Relaxed structures from a DFT study of randomly placed Re vacancies in Al6Re (Cmcm); 6.1 per 100 lattice sites, or 43% of the Re sites

They can include metastable forms, forms that only their symmetry keeps from distorting, and reference structures, such as a clean host or a free molecule. Many lattices were held, and may come from another functional. Learned potentials proposed many of the starting structures, and made any amorphous part.

A periodic cell (168 Al and 16 Re atoms), relaxed in PBEsol with the lattice free:
184
Lattice="7.65 6.507 -8.7368 -11.4924 3.2223 -8.7733 0.0264 13.088 8.8125" pbc="T T T"
Al -3.907 8.562 -13.759
Al -6.32 9.805 -13.152
Al -1.425 9.623 -13.114
Al -2.429 13.156 -13
Al -3.8 10.881 -12.554
Al 0.016 7.399 -12.307
Al -7.68 7.294 -12.248
Al -3.699 17.171 -12.103
Al 2.524 8.122 -10.986
Al -2.517 8.239 -10.983
Al -1.245 11.383 -11.012
Al -6.28 11.679 -11.016
Al -5.272 8.373 -10.88
Re -7.686 9.48 -10.947
Al -5.257 14.838 -10.923
Al 1.515 11.554 -10.83
Al -2.435 14.925 -10.797
Al -9.1 5.044 -10.675
Al -3.777 10.685 -9.868
Al -0.026 7.367 -9.699
Al -7.549 7.394 -9.557
Al -3.779 17.543 -9.488
Al -0.081 14.285 -9.324
Al 3.717 10.967 -9.049
Al -2.45 12.9 -8.888
Al -5.189 6.411 -8.791
Al 2.382 6.351 -8.754
Al 1.362 9.535 -8.832
Al -1.455 9.576 -8.827
Al -5.244 12.794 -8.784
Al -6.296 16.375 -8.762
Al -2.396 19.708 -8.764
Al 5.275 6.204 -8.714
Al -2.431 6.479 -8.747
Al -10.129 6.669 -8.662
Al -6.329 9.979 -8.748
Al 2.407 13.298 -8.701
Al -1.38 16.475 -8.69
Al 3.935 8.531 -8.38
Al 0.071 11.89 -8.428
Al -3.896 15.205 -8.354
Al -3.959 8.863 -7.99
Al -7.793 5.534 -7.879
Al -0.03 5.692 -7.705
Al -7.729 12.277 -7.576
Al -3.805 21.699 -7.609
Re -0.053 10.063 -6.683
Al -2.481 11.108 -6.662
Al 2.305 11.271 -6.698
Re -3.832 13.33 -6.673
Al -6.225 14.544 -6.722
Al -1.456 14.532 -6.675
Re -3.836 6.732 -6.573
Re 3.786 6.737 -6.604
Al -6.287 7.777 -6.614
Al 6.192 7.931 -6.618
Al -5.176 17.793 -6.597
Al -2.423 17.831 -6.62
Re -7.629 3.44 -6.521
Al -5.212 4.533 -6.515
Al -2.449 4.527 -6.465
Al -10.095 4.638 -6.526
Al -9.012 7.802 -6.536
Al -1.378 7.814 -6.456
Al 1.353 7.86 -6.515
Al 5.046 11.469 -6.481
Al 1.321 14.662 -6.483
Al -1.406 20.856 -6.452
Al 2.403 4.523 -6.431
Re -7.652 10.035 -6.433
Al -5.218 11.121 -6.386
Al 3.804 9.071 -5.569
Al 0.006 12.323 -5.566
Al -3.754 15.608 -5.536
Al -0.045 18.59 -5.384
Al -3.731 8.877 -5.289
Al 3.731 15.329 -5.172
Al -7.679 5.602 -5.137
Al 0.024 5.447 -4.976
Al -7.587 11.892 -4.725
Al 6.248 9.795 -4.505
Al 2.507 12.959 -4.489
Al -2.468 13.057 -4.46
Al -6.2 16.345 -4.481
Al -1.338 16.358 -4.453
Al 2.489 6.619 -4.365
Al 1.352 9.869 -4.436
Al -1.328 9.972 -4.406
Al -5.149 13.267 -4.414
Al 2.409 19.401 -4.35
Al 1.356 2.998 -4.3
Al -1.347 3.098 -4.29
Al -2.494 6.415 -4.347
Al -5.163 6.527 -4.303
Al -9.085 9.484 -4.324
Al -6.262 9.525 -4.302
Al 5.268 13.23 -4.265
Al 1.417 16.521 -4.339
Al -2.436 19.45 -4.343
Al -6.316 3.247 -4.225
Al -10.088 13.031 -4.238
Al -5.196 19.429 -4.233
Al -0.016 7.547 -3.659
Al -7.668 14.256 -3.731
Al -3.872 10.73 -3.594
Al 0.018 13.942 -3.592
Al 3.856 10.642 -3.493
Al -3.843 17.242 -3.455
Al 3.94 17.301 -3.471
Al -3.812 3.965 -3.192
Al -7.619 7.364 -3.182
Al 1.392 5.17 -2.259
Al -2.399 8.488 -2.305
Al -6.178 11.72 -2.288
Al -5.121 8.454 -2.162
Al 2.457 8.502 -2.175
Re 0.011 9.566 -2.175
Al -8.951 11.598 -2.159
Al -1.361 11.759 -2.202
Al 1.382 11.751 -2.154
Re -3.793 12.848 -2.204
Re 3.813 12.819 -2.175
Al -10.103 14.859 -2.185
Al -5.219 15.027 -2.171
Al 2.427 15.004 -2.22
Re 0.021 16.068 -2.21
Al 6.256 18.064 -2.172
Re 0.004 2.965 -2.052
Al -1.344 5.177 -2.147
Re -3.751 6.243 -2.09
Al -2.404 15.023 -2.14
Al 5.274 15.004 -2.077
Al -6.34 18.062 -2.118
Al -1.422 18.233 -2.139
Al 1.415 18.249 -2.108
Al -2.359 1.728 -2.03
Al -7.635 14.07 -1.071
Al 0.094 7.373 -0.925
Al -3.768 10.648 -0.936
Al -0.027 13.924 -0.888
Al 3.814 17.237 -0.864
Al 3.877 10.674 -0.796
Al -3.82 17.319 -0.849
Al 0.019 1.058 -0.358
Al -6.228 9.904 -0.052
Al -2.387 6.71 0.048
Al -2.465 12.994 0.047
Al -5.151 13.108 -0.006
Al -6.251 16.277 0.046
Al -1.315 16.386 0.036
Al -1.393 3.402 0.137
Al 2.482 6.519 0.089
Al -1.321 9.796 0.056
Al 1.36 9.782 0.072
Al 2.46 13.07 0.054
Al -9.021 16.167 0.105
Al 1.359 16.319 0.059
Al 6.25 16.416 0.106
Al -7.627 12.135 0.72
Al 0.063 12.17 0.945
Al -3.74 15.449 0.927
Al -0.037 5.633 0.987
Al -3.821 8.897 0.971
Al 3.821 15.341 0.953
Al -5.224 11.135 2.136
Al -1.416 7.913 2.214
Al -1.35 14.357 2.199
Al 1.421 14.378 2.207
Al 1.4 7.832 2.295
Re 0.05 10.051 2.346
Al -2.385 11.115 2.285
Al 2.447 11.345 2.309
Re -3.798 13.302 2.274
Al -6.219 14.345 2.258
Re 0.015 16.557 2.279
Al 5.247 17.634 2.379
Al 3.891 15.3 3.54
Al -0.114 5.528 3.603
Al 0.069 12.252 3.604
Al -3.818 15.437 3.634
Al -1.372 9.621 4.451
Al -2.465 13.153 4.538
Al 2.481 13.266 4.559
Al -0.008 13.784 5.675

A periodic cell (168 Al and 16 Re atoms), relaxed in PBEsol with the lattice free:
184
Lattice="3.8405 9.7616 -8.8471 -3.7551 -9.7612 -8.8107 -15.2569 6.5334 0.0718" pbc="T T T"
Al -3.717 2.216 -16.81
Al -15.19 5.829 -16.602
Re -7.581 3.573 -15.468
Al -2.329 -1.647 -15.356
Al -8.938 1.373 -15.427
Al -6.166 1.403 -15.435
Al -1.347 1.484 -15.43
Al -9.969 4.801 -15.39
Al -13.853 8.067 -15.408
Re -15.195 3.643 -15.335
Al -12.768 4.826 -15.255
Al -5.221 4.787 -15.337
Al -11.319 2.368 -14.314
Al -3.74 2.349 -14.204
Al -11.447 8.802 -14.205
Al -7.584 5.695 -14.034
Al -7.538 -0.873 -13.929
Al -15.16 5.725 -13.908
Al -1.275 -3.138 -13.185
Al -9.957 0.242 -13.211
Al -5.144 0.245 -13.212
Al -2.325 0.208 -13.191
Al -12.742 0.324 -13.227
Al -13.76 3.189 -13.204
Al -8.92 3.215 -13.236
Al -6.24 3.175 -13.24
Al -1.341 3.19 -13.237
Al -12.772 6.672 -13.166
Al -10.01 6.67 -13.202
Al -5.151 6.699 -13.216
Al -2.362 6.704 -13.222
Al -13.835 9.725 -13.16
Al -3.763 -2.024 -12.843
Al -11.4 4.243 -12.496
Al -3.813 4.231 -12.455
Al -11.323 10.665 -12.374
Al -15.273 1.087 -12.32
Al -7.58 7.547 -12.142
Al -7.565 0.783 -12.005
Al 0.082 0.769 -12.011
Al -2.329 -4.762 -11.155
Al -13.739 -1.336 -11.196
Al -5.086 -4.93 -11.062
Al -8.969 -1.502 -11.094
Al -6.14 -1.484 -11.124
Re -11.335 -0.273 -11.056
Al -8.995 5.224 -11.061
Al 1.464 5.233 -11.067
Al -1.326 5.286 -11.054
Re -3.755 6.333 -11.062
Al -8.988 11.685 -11.089
Al -1.368 -1.515 -11.003
Re -3.764 -0.259 -11.037
Al -12.756 1.906 -10.968
Re -7.575 3.051 -10.979
Re 0.035 3.061 -11.022
Al -13.808 5.01 -10.97
Al -6.198 5.261 -11.03
Re -11.408 6.301 -11.004
Al -5.191 8.491 -10.958
Al -2.311 8.492 -10.977
Re -11.379 12.813 -10.987
Al -2.398 1.971 -10.857
Al -12.759 8.533 -10.854
Al -9.993 8.467 -10.938
Al -10.002 1.969 -10.842
Al -5.14 1.971 -10.839
Al -11.391 -2.649 -10.136
Al -3.752 -2.605 -9.968
Al -3.766 10.748 -9.782
Al -7.574 -5.566 -9.659
Al -15.201 0.885 -9.743
Al -11.483 4.121 -9.744
Al -3.765 4.222 -9.7
Al -11.299 10.658 -9.698
Al 0.071 7.536 -9.628
Al -7.595 7.49 -9.518
Al -7.597 1.165 -9.249
Al 0.053 1.239 -9.235
Al -6.2 -3.349 -8.973
Al -13.856 -3.098 -8.98
Al -1.412 -3.504 -8.85
Al -8.991 -3.362 -8.884
Al 1.406 9.797 -8.855
Al -10.006 -6.48 -8.784
Al -12.727 -0.087 -8.832
Al -10.067 -0.11 -8.812
Al -5.124 -0.13 -8.839
Al -2.434 -0.088 -8.841
Al -17.678 0.126 -8.802
Al -13.851 3.082 -8.825
Al -6.225 3.524 -8.777
Al -1.312 3.545 -8.802
Al -8.943 3.559 -8.772
Al 1.411 3.573 -8.802
Al -5.117 6.513 -8.77
Al 2.512 6.467 -8.804
Al -12.731 6.569 -8.791
Al -2.411 6.551 -8.782
Al -8.935 9.71 -8.76
Al -6.222 9.74 -8.755
Al -5.175 12.942 -8.835
Al -10.055 13.209 -8.762
Al -5.152 -6.497 -8.738
Al -16.555 -3.279 -8.653
Al -10.05 6.422 -8.741
Al -1.321 9.74 -8.745
Al -15.212 5.358 -8.358
Al -7.597 -1.177 -8.192
Al -3.772 2.304 -8.052
Al -7.653 11.946 -8.13
Al -15.273 -1.013 -7.977
Al -11.461 -4.011 -7.893
Al -11.338 2.405 -7.86
Al -3.881 -4.275 -7.835
Al -11.404 8.991 -7.757
Al -3.774 8.986 -7.818
Al 0.047 5.844 -7.664
Al -7.578 5.792 -7.587
Al -5.219 -1.994 -6.681
Al -2.406 -2.021 -6.662
Al -8.992 1.283 -6.691
Al -6.182 1.278 -6.737
Al -1.355 1.329 -6.749
Al -12.787 4.571 -6.721
Al -10.036 11.219 -6.691
Al -10.042 -1.958 -6.631
Al -12.88 -1.925 -6.63
Re -11.432 0.244 -6.579
Re -3.769 0.193 -6.61
Re -15.23 3.476 -6.628
Re 0.044 3.545 -6.561
Al -2.406 4.595 -6.573
Al -13.83 7.865 -6.624
Al -6.298 -5.014 -6.492
Al -16.715 1.339 -6.452
Al -13.867 1.273 -6.548
Re -7.583 3.487 -6.517
Al -10.048 4.565 -6.45
Al -5.137 4.584 -6.535
Re -11.41 6.789 -6.529
Re -3.774 6.795 -6.549
Al -9.008 7.991 -6.515
Al -6.16 8.03 -6.51
Al -1.395 8.021 -6.477
Al -12.779 11.16 -6.398
Al -7.607 -0.991 -5.532
Al -15.252 5.74 -5.524
Al -3.772 2.373 -5.356
Al -3.837 -4.245 -5.18
Al -11.529 2.323 -5.13
Al -11.292 8.837 -5.058
Al 0.047 5.328 -4.798
Al -7.586 5.279 -4.713
Al -1.314 -3.2 -4.429
Al -12.8 -0.139 -4.378
Al -10.01 -0.115 -4.436
Al -5.193 -0.097 -4.449
Al -2.382 -0.006 -4.419
Al -6.191 2.981 -4.36
Al -1.348 3.01 -4.391
Al -13.898 3.474 -4.356
Al -12.833 6.397 -4.39
Al -9.008 2.991 -4.344
Al -10.062 6.464 -4.3
Al -5.155 6.498 -4.341
Al -2.433 6.454 -4.32
Al -13.842 9.514 -4.281
Al -7.624 7.756 -4.105
Al -3.736 -2.208 -3.458
Al -7.609 0.799 -3.535
Al 0.031 0.799 -3.484
Al -3.782 4.165 -3.493
Al -11.366 4.241 -3.386
Al -6.194 4.825 -2.263
Al -1.366 -1.303 -2.205
Al -10.104 1.725 -2.182
Al -5.191 1.746 -2.165
Al -2.42 1.805 -2.195
Al -8.948 4.828 -2.229
Al -13.756 5.201 -2.12
Al -12.715 8.155 -2.1
Al 0.017 1.108 -0.896
Al -11.365 4.354 -0.721

A periodic cell (168 Al and 16 Re atoms), relaxed in PBEsol with the lattice free:
184
Lattice="-11.4646 -3.2501 -8.7895 -11.454 -3.2191 8.7637 -7.677 13.072 0.0173" pbc="T T T"
Al -19.131 8.757 -8.269
Al -12.837 -1.922 -6.652
Al -10.07 -1.893 -6.648
Re -11.508 0.281 -6.603
Al -12.918 4.606 -6.599
Re -19.128 6.83 -6.597
Al -16.698 7.869 -6.644
Al -16.715 1.505 -6.479
Al -13.946 1.542 -6.502
Al -17.745 4.62 -6.542
Al -19.094 8.998 -5.366
Al -15.271 -0.805 -5.317
Al -7.596 -0.845 -5.275
Al -15.331 5.524 -5.345
Al -11.477 2.421 -5.141
Al -19.092 2.303 -5.003
Al -16.646 -3.309 -4.388
Al -13.888 -3.276 -4.367
Al -10.123 0.013 -4.388
Al -12.848 0.097 -4.362
Al -21.596 3.299 -4.374
Al -9.053 3.398 -4.375
Al -12.897 6.21 -4.371
Al -17.746 6.592 -4.383
Al -20.521 6.651 -4.397
Al -16.673 9.812 -4.365
Al -13.983 9.805 -4.39
Al -17.763 -0.057 -4.308
Al -13.925 3.328 -4.318
Al -16.692 3.378 -4.334
Al -11.486 -2.225 -3.615
Al -7.753 0.96 -3.55
Al -19.103 -2.333 -3.53
Al -15.338 0.957 -3.532
Al -19.174 4.417 -3.521
Al -15.296 7.362 -3.45
Al -22.864 7.595 -3.366
Al -11.518 3.926 -3.055
Al -13.879 -1.406 -2.292
Al -9.026 -1.337 -2.259
Al -6.257 -1.281 -2.3
Re -3.838 -0.182 -2.262
Al -24.354 5.234 -2.275
Re -26.76 6.315 -2.27
Al -10.036 8.437 -2.292
Al -17.683 -4.554 -2.176
Al -20.514 -4.532 -2.15
Al -16.615 -1.452 -2.22
Al -21.512 -1.352 -2.235
Al -10.056 1.745 -2.165
Al -20.558 1.803 -2.215
Al -17.767 1.854 -2.216
Re -22.965 3.043 -2.216
Re -7.633 3.06 -2.219
Al -21.54 5.235 -2.218
Al -16.747 5.241 -2.175
Re -11.503 6.272 -2.171
Al -20.376 8.312 -2.165
Al -17.675 8.391 -2.18
Al -12.865 8.507 -2.223
Re -15.295 9.563 -2.163
Al -12.937 1.704 -2.117
Al -5.219 2.009 -2.122
Re -15.338 3.021 -2.119
Al -13.966 5.239 -2.007
Al -9.063 5.224 -2.022
Al -11.381 10.602 -1.154
Al -11.494 -2.365 -1.052
Al -26.81 4.07 -1.089
Al -19.055 -2.186 -0.951
Al -7.578 7.503 -1.012
Al -22.919 0.865 -0.946
Al -19.206 4.342 -0.899
Al -7.647 0.906 -0.844
Al -22.932 7.568 -0.767
Al -15.295 0.919 -0.726
Al -15.402 7.507 -0.683
Al -11.424 4.603 -0.218
Al -13.875 -3.265 -0.053
Al -17.754 -0.014 -0.086
Al -2.467 -0.03 -0.055
Al -28.119 6.571 -0.079
Al -16.62 -3.285 -0.038
Al -24.356 -3.004 -0.022
Al -21.501 -2.962 -0.012
Al -12.874 -0.216 -0.029
Al -10.053 -0.203 -0.042
Al -20.476 -0.062 0.006
Al -5.149 -0.086 -0.019
Al -25.392 0.065 -0.04
Al -8.981 3.307 0.01
Al -24.301 3.406 -0.014
Al -21.618 3.403 -0.008
Al -16.758 3.406 0.004
Al -6.302 3.376 0.016
Al -25.429 6.493 -0.017
Al -17.779 6.498 0.047
Al -20.561 6.559 0.046
Al -12.893 6.816 0.015
Al -10.048 6.896 -0.032
Al -6.263 9.649 -0.015
Al -9.035 9.673 -0.024
Al -16.697 9.913 0.004
Al -13.895 9.854 -0.008
Al -13.949 3.285 0.068
Al -5.229 6.575 0.055
Al -11.482 2.096 0.351
Al -19.151 2.214 0.621
Al -3.854 2.383 0.725
Al -19.059 -4.037 0.82
Al -15.343 -1.142 0.823
Al -26.708 2.287 0.806
Al -7.59 -1.017 0.853
Al -19.091 8.968 0.908
Al -22.969 -0.721 1.005
Al -15.286 5.536 1.027
Al -7.664 5.761 1.011
Al -11.551 9.093 0.975
Al -22.998 5.845 1.123
Al -16.644 1.403 2.048
Al -17.776 -1.716 2.134
Re -11.447 0.249 2.135
Al -9.042 1.327 2.063
Al -6.229 1.339 2.115
Al -21.557 1.391 2.102
Al -13.869 1.376 2.074
Al -10.1 11.153 2.127
Al -12.852 -1.953 2.159
Al -10.03 -1.929 2.21
Re -3.781 0.312 2.207
Re -22.966 3.585 2.225
Al -17.725 4.646 2.231
Al -10.048 4.63 2.243
Al -12.944 4.685 2.196
Re -19.163 6.818 2.227
Re -11.459 6.817 2.163
Re -26.806 6.873 2.157
Al -16.711 8.018 2.202
Al -24.366 8.075 2.241
Al -12.894 11.203 2.188
Al -20.535 -1.709 2.302
Re -7.638 3.521 2.25
Al -20.568 4.636 2.317
Al -25.378 4.664 2.309
Al -9.03 7.886 2.316
Al -21.551 8.097 2.277
Al -13.901 8.065 2.26
Al -11.564 2.5 3.2
Al -19.103 2.308 3.281
Al -7.652 -0.939 3.423
Al -15.34 -0.817 3.4
Al -11.541 8.962 3.606
Al -15.307 5.371 3.684
Al -19.118 8.954 3.678
Al -22.975 5.332 4.044
Al -16.671 -3.029 4.297
Al -12.849 -0.062 4.325
Al -17.703 0.153 4.343
Al -16.695 3.139 4.31
Al -13.842 -2.96 4.402
Al -10.106 0.068 4.392
Al -21.576 2.955 4.364
Al -13.921 3.201 4.381
Al -9.05 3.166 4.395
Al -12.849 6.504 4.355
Al -20.509 6.627 4.434
Al -17.745 6.552 4.39
Al -16.728 10.01 4.42
Al -13.862 10.058 4.411
Al -15.302 7.71 4.78
Al -22.945 7.782 4.802
Al -19.143 4.259 5.121
Al -11.446 4.083 5.24
Al -15.18 1.018 5.284
Al -11.428 -2.157 5.468
Al -12.787 1.832 6.516
Al -16.671 5.133 6.456
Al -20.498 8.482 6.524
Al -17.701 2.039 6.575
Al -13.866 5.054 6.59
Al -17.711 8.359 6.558
Al -13.831 -1.237 6.678
Al -15.285 1.192 7.907
Al -11.444 -1.982 8.103
